Relaxed structures: P-4m2 AlInP2(100) [zincblende (110)] on P63/mmc YSF(10-10)

3 cells of AlInP2(100) on 1 of YSF(10-10), with [010] along [1-210]; the film is strained by +0.7% and −2.1% in the plane and +0.9% along its normal. The learned potential PET-MAD placed the film on the substrate, for up to three pairs of terminations. DFT then relaxed up to 6 Å on each side of the interface, with the rest of the substrate held and the rest of the film rigid, and the same atoms of each slab alone.

The interface (15 Al, 24 F, 15 In, 30 P, 24 S and 24 Y atoms), relaxed in r2SCAN+rVV10:
132
Lattice="4.0266 0 0 0 16.708 0 0 0 56" pbc="T T F"
F 2.008 4.375 7.446
S 0.001 1.467 8.002
S 0.004 6.968 8.307
Y 4.019 4.144 8.356
Y 2.014 0.692 9.526
Y 2.016 8.198 9.506
F 2.014 12.564 9.555
F 2.017 3.252 9.706
S 0.004 15.524 10.431
F 0.003 4.552 10.521
S 0 9.873 10.531
Y 4.026 12.713 10.689
Y 2.012 4.185 11.811
S 2.015 6.934 11.849
F 2.017 13.079 11.901
S 2.013 1.499 12.077
F 4.025 4.122 12.882
Y 0.002 8.441 12.922
F 0.002 12.199 12.896
Y 0.001 16.642 12.936
F 2.013 4.177 14.118
S 2.013 9.796 14.118
Y 2.013 12.531 14.118
S 2.013 15.266 14.118
S 0 1.442 15.28
Y 0 4.177 15.28
S 0 6.912 15.28
F 0 12.531 15.28
Y 2.013 0 16.442
F 2.013 4.177 16.442
Y 2.013 8.354 16.442
F 2.013 12.531 16.442
F 0 4.177 17.605
S 0 9.796 17.605
Y 0 12.531 17.605
S 0 15.266 17.605
S 2.013 1.442 18.767
Y 2.013 4.177 18.767
S 2.013 6.912 18.767
F 2.013 12.531 18.767
Y 0 0 19.93
F 0 4.177 19.93
Y 0 8.354 19.93
F 0 12.531 19.93
F 2.013 4.177 21.092
S 2.013 9.796 21.092
Y 2.013 12.531 21.092
S 2.013 15.266 21.092
S 0 1.442 22.255
Y 0 4.177 22.255
S 0 6.912 22.255
F 0 12.531 22.255
Y 2.011 8.309 23.406
F 2.018 12.503 23.418
Y 2.012 0.061 23.477
F 2.021 3.907 23.477
S 4.01 9.841 24.242
F 0.01 4.745 24.475
Y 0.019 12.568 24.561
S 0.001 15.393 24.686
Y 2.019 4.422 25.678
F 2.038 12.857 25.678
S 1.995 1.634 25.824
S 2.089 7.212 25.95
F 0.29 11.27 26.579
F 0.009 4.302 26.826
Y 0.123 8.977 26.82
Y 4.003 0.203 27.039
F 3.914 13.496 27.186
Y 1.854 12.726 27.814
S 1.979 15.478 28.132
S 2.158 9.907 28.322
P 0.025 1.49 29.941
P 0.075 7.059 29.936
P 0.052 12.492 30.219
In 2.036 0.019 30.339
In 2.088 5.702 30.467
In 2.072 10.968 30.585
Al 0.041 2.55 32.036
P 2.057 3.83 32.117
Al 0.068 8.027 32.137
Al 0.068 13.754 32.189
P 2.078 15.015 32.192
P 2.08 9.269 32.342
P 0.058 1.345 34.148
In 2.07 5.297 34.203
P 0.057 6.818 34.202
P 0.061 12.445 34.197
In 2.072 16.516 34.223
In 2.074 10.927 34.259
Al 0.058 2.544 36.221
P 2.073 3.805 36.222
Al 0.058 8.113 36.221
P 2.073 9.374 36.222
Al 0.058 13.682 36.221
P 2.073 14.943 36.222
P 0.059 1.286 38.239
In 2.07 5.327 38.239
P 0.059 6.856 38.239
In 2.07 10.896 38.239
P 0.059 12.425 38.239
In 2.07 16.465 38.239
Al 0.058 2.544 40.255
P 2.073 3.805 40.256
Al 0.058 8.113 40.255
P 2.073 9.374 40.256
Al 0.058 13.682 40.255
P 2.073 14.943 40.256
P 0.059 1.286 42.272
In 2.07 5.327 42.272
P 0.059 6.856 42.272
In 2.07 10.896 42.272
P 0.059 12.425 42.272
In 2.07 16.465 42.272
Al 0.061 2.566 44.258
P 2.075 3.838 44.321
Al 0.061 8.135 44.258
P 2.075 9.407 44.321
Al 0.061 13.704 44.258
P 2.075 14.977 44.321
P 0.065 1.263 46.25
P 0.065 6.832 46.25
P 0.065 12.401 46.25
In 2.079 5.315 46.421
In 2.079 10.885 46.421
In 2.079 16.454 46.421
Al 0.058 2.921 47.896
Al 0.058 8.49 47.896
Al 0.058 14.059 47.896
P 2.073 3.929 48.574
P 2.073 9.499 48.574
P 2.073 15.068 48.574

The strained slab of P-4m2 AlInP2(100) [zincblende (110)] alone (15 Al, 15 In and 30 P atoms), relaxed in r2SCAN+rVV10:
60
Lattice="4.0266 0 0 0 16.708 0 0 0 32" pbc="T T F"
P 0.06 1.468 6.715
P 0.06 7.037 6.715
P 0.06 12.606 6.716
In 2.073 0.141 7.276
In 2.073 5.71 7.276
In 2.073 11.28 7.276
Al 0.061 2.527 8.829
Al 0.061 8.096 8.829
Al 0.061 13.666 8.829
P 2.074 3.802 8.883
P 2.074 9.372 8.883
P 2.074 14.941 8.883
P 0.061 1.289 10.894
In 2.074 5.326 10.925
P 0.061 6.858 10.894
In 2.074 10.896 10.926
P 0.061 12.427 10.894
In 2.074 16.465 10.925
Al 0.059 2.528 12.922
P 2.074 3.789 12.923
Al 0.059 8.098 12.922
P 2.074 9.359 12.923
Al 0.059 13.667 12.922
P 2.074 14.928 12.923
P 0.06 1.271 14.94
In 2.071 5.311 14.939
P 0.06 6.84 14.94
In 2.071 10.881 14.939
P 0.06 12.41 14.94
In 2.071 16.45 14.939
Al 0.059 2.528 16.956
P 2.074 3.789 16.956
Al 0.059 8.098 16.956
P 2.074 9.359 16.956
Al 0.059 13.667 16.956
P 2.074 14.928 16.956
P 0.06 1.271 18.973
In 2.071 5.311 18.973
P 0.06 6.84 18.973
In 2.071 10.881 18.973
P 0.06 12.41 18.973
In 2.071 16.45 18.973
Al 0.062 2.55 20.959
P 2.076 3.823 21.022
Al 0.062 8.12 20.959
P 2.076 9.392 21.022
Al 0.062 13.689 20.959
P 2.076 14.961 21.022
P 0.066 1.247 22.951
P 0.066 6.817 22.951
P 0.066 12.386 22.951
In 2.08 5.3 23.122
In 2.08 10.869 23.122
In 2.08 16.439 23.122
Al 0.059 2.905 24.597
Al 0.059 8.475 24.597
Al 0.059 14.044 24.597
P 2.074 3.914 25.274
P 2.074 9.483 25.274
P 2.074 15.053 25.274

The interface (15 Al, 24 F, 15 In, 30 P, 24 S and 24 Y atoms), relaxed in r2SCAN+rVV10:
132
Lattice="4.0266 0 0 0 16.708 0 0 0 56" pbc="T T F"
F 2.008 4.375 7.522
S 0.001 1.467 8.078
Y 4.019 4.144 8.432
S 0.004 6.968 8.383
Y 2.014 0.692 9.601
Y 2.016 8.198 9.581
F 2.014 12.564 9.631
F 2.017 3.252 9.782
S 0.004 15.524 10.507
F 0.003 4.552 10.596
S 0 9.873 10.607
Y 4.026 12.713 10.764
Y 2.012 4.185 11.886
S 2.015 6.934 11.925
F 2.017 13.079 11.977
S 2.013 1.499 12.153
F 4.025 4.122 12.958
Y 0.002 8.441 12.998
F 0.002 12.199 12.972
Y 0.001 16.642 13.012
F 2.013 4.177 14.193
S 2.013 9.796 14.193
Y 2.013 12.531 14.193
S 2.013 15.266 14.193
S 0 1.442 15.356
Y 0 4.177 15.356
S 0 6.912 15.356
F 0 12.531 15.356
Y 2.013 0 16.518
F 2.013 4.177 16.518
Y 2.013 8.354 16.518
F 2.013 12.531 16.518
F 0 4.177 17.681
S 0 9.796 17.681
Y 0 12.531 17.681
S 0 15.266 17.681
S 2.013 1.442 18.843
Y 2.013 4.177 18.843
S 2.013 6.912 18.843
F 2.013 12.531 18.843
Y 0 0 20.005
F 0 4.177 20.005
Y 0 8.354 20.005
F 0 12.531 20.005
F 2.013 4.177 21.168
S 2.013 9.796 21.168
Y 2.013 12.531 21.168
S 2.013 15.266 21.168
S 0 1.442 22.33
Y 0 4.177 22.33
S 0 6.912 22.33
F 0 12.531 22.33
Y 1.965 0.025 23.535
F 2.022 3.825 23.523
Y 2.034 8.368 23.534
F 2.03 12.962 23.454
F 0.009 4.605 24.545
S 0.035 9.858 24.632
Y 0.066 12.638 24.57
S 3.945 15.383 24.828
Y 2.021 4.254 25.73
F 2.123 12.296 25.683
S 1.776 1.535 25.863
S 2.073 6.942 25.874
F 4.012 4.159 26.896
F 0.145 12.992 26.912
Y 3.744 0.222 27.144
Y 0.081 8.433 27.051
Y 2.218 12.496 27.901
S 2.135 9.826 27.974
S 1.679 15.462 28.326
F 0.374 11.665 28.948
P 3.496 1.482 29.812
P 3.435 7.014 29.789
Al 1.503 0.194 30.149
Al 1.414 6.011 30.495
P 2.579 12.896 30.634
Al 0.563 11.736 30.721
In 3.415 2.902 31.93
In 3.152 8.476 31.998
P 1.393 4.449 32.201
P 1.099 9.991 32.204
P 1.217 15.89 32.29
In 3.217 14.425 32.448
P 3.247 7.067 34.147
P 3.267 1.621 34.164
Al 1.253 5.783 34.208
Al 1.24 11.35 34.198
P 3.266 12.64 34.244
Al 1.246 0.379 34.282
In 3.259 3.039 36.233
P 1.248 4.568 36.234
In 3.259 8.608 36.233
P 1.248 10.137 36.234
In 3.259 14.178 36.233
P 1.248 15.707 36.234
Al 1.247 0.256 38.25
Al 1.247 5.825 38.25
Al 1.247 11.395 38.25
P 3.262 1.517 38.251
P 3.262 7.086 38.251
P 3.262 12.655 38.251
In 3.259 3.039 40.267
P 1.248 4.568 40.267
In 3.259 8.608 40.267
P 1.248 10.137 40.267
In 3.259 14.178 40.267
P 1.248 15.707 40.267
Al 1.247 0.256 42.283
P 3.262 1.517 42.284
Al 1.247 5.825 42.283
P 3.262 7.086 42.284
Al 1.247 11.395 42.283
P 3.262 12.655 42.284
In 3.264 3.061 44.264
P 1.251 4.595 44.315
In 3.264 8.63 44.264
P 1.251 10.164 44.315
In 3.264 14.199 44.264
P 1.251 15.733 44.315
P 3.267 1.545 46.316
P 3.267 7.115 46.316
P 3.267 12.684 46.316
Al 1.254 0.282 46.369
Al 1.254 5.852 46.369
Al 1.254 11.421 46.369
In 3.261 3.46 47.91
In 3.261 9.03 47.91
In 3.261 14.599 47.91
P 1.25 4.776 48.48
P 1.25 10.345 48.48
P 1.25 15.915 48.48

The strained slab of P-4m2 AlInP2(100) [zincblende (110)] alone (15 Al, 15 In and 30 P atoms), relaxed in r2SCAN+rVV10:
60
Lattice="4.0266 0 0 0 16.708 0 0 0 32" pbc="T T F"
P 3.259 1.658 6.729
P 3.256 7.227 6.726
P 3.259 12.796 6.726
Al 1.243 0.65 7.405
Al 1.241 6.219 7.404
Al 1.243 11.788 7.403
In 3.262 3.046 8.88
In 3.262 8.614 8.879
In 3.263 14.184 8.879
P 1.248 4.562 9.051
P 1.247 10.131 9.051
P 1.248 15.7 9.052
Al 1.244 0.297 11.041
P 3.258 1.568 10.979
Al 1.244 5.865 11.041
P 3.257 7.137 10.979
Al 1.245 11.435 11.04
P 3.258 12.706 10.98
In 3.254 3.056 13.027
P 1.242 4.585 13.027
In 3.254 8.626 13.027
P 1.242 10.155 13.027
In 3.254 14.195 13.027
P 1.242 15.724 13.027
Al 1.242 0.273 15.043
P 3.256 1.534 15.044
Al 1.242 5.843 15.043
P 3.256 7.103 15.044
Al 1.242 11.412 15.043
P 3.256 12.673 15.044
In 3.254 3.056 17.06
P 1.242 4.585 17.061
In 3.254 8.626 17.06
P 1.242 10.155 17.061
In 3.254 14.195 17.06
P 1.242 15.724 17.061
Al 1.242 0.273 19.077
P 3.256 1.534 19.078
Al 1.242 5.843 19.077
P 3.256 7.103 19.078
Al 1.242 11.412 19.077
P 3.256 12.673 19.078
In 3.258 3.078 21.057
P 1.246 4.612 21.108
In 3.258 8.647 21.057
P 1.246 10.181 21.108
In 3.258 14.217 21.057
P 1.246 15.751 21.108
P 3.262 1.563 23.109
P 3.262 7.132 23.109
P 3.262 12.701 23.109
Al 1.249 0.299 23.162
Al 1.249 5.869 23.162
Al 1.249 11.438 23.162
In 3.255 3.478 24.704
In 3.255 9.047 24.704
In 3.255 14.616 24.704
P 1.244 4.793 25.273
P 1.244 10.363 25.273
P 1.244 15.932 25.273
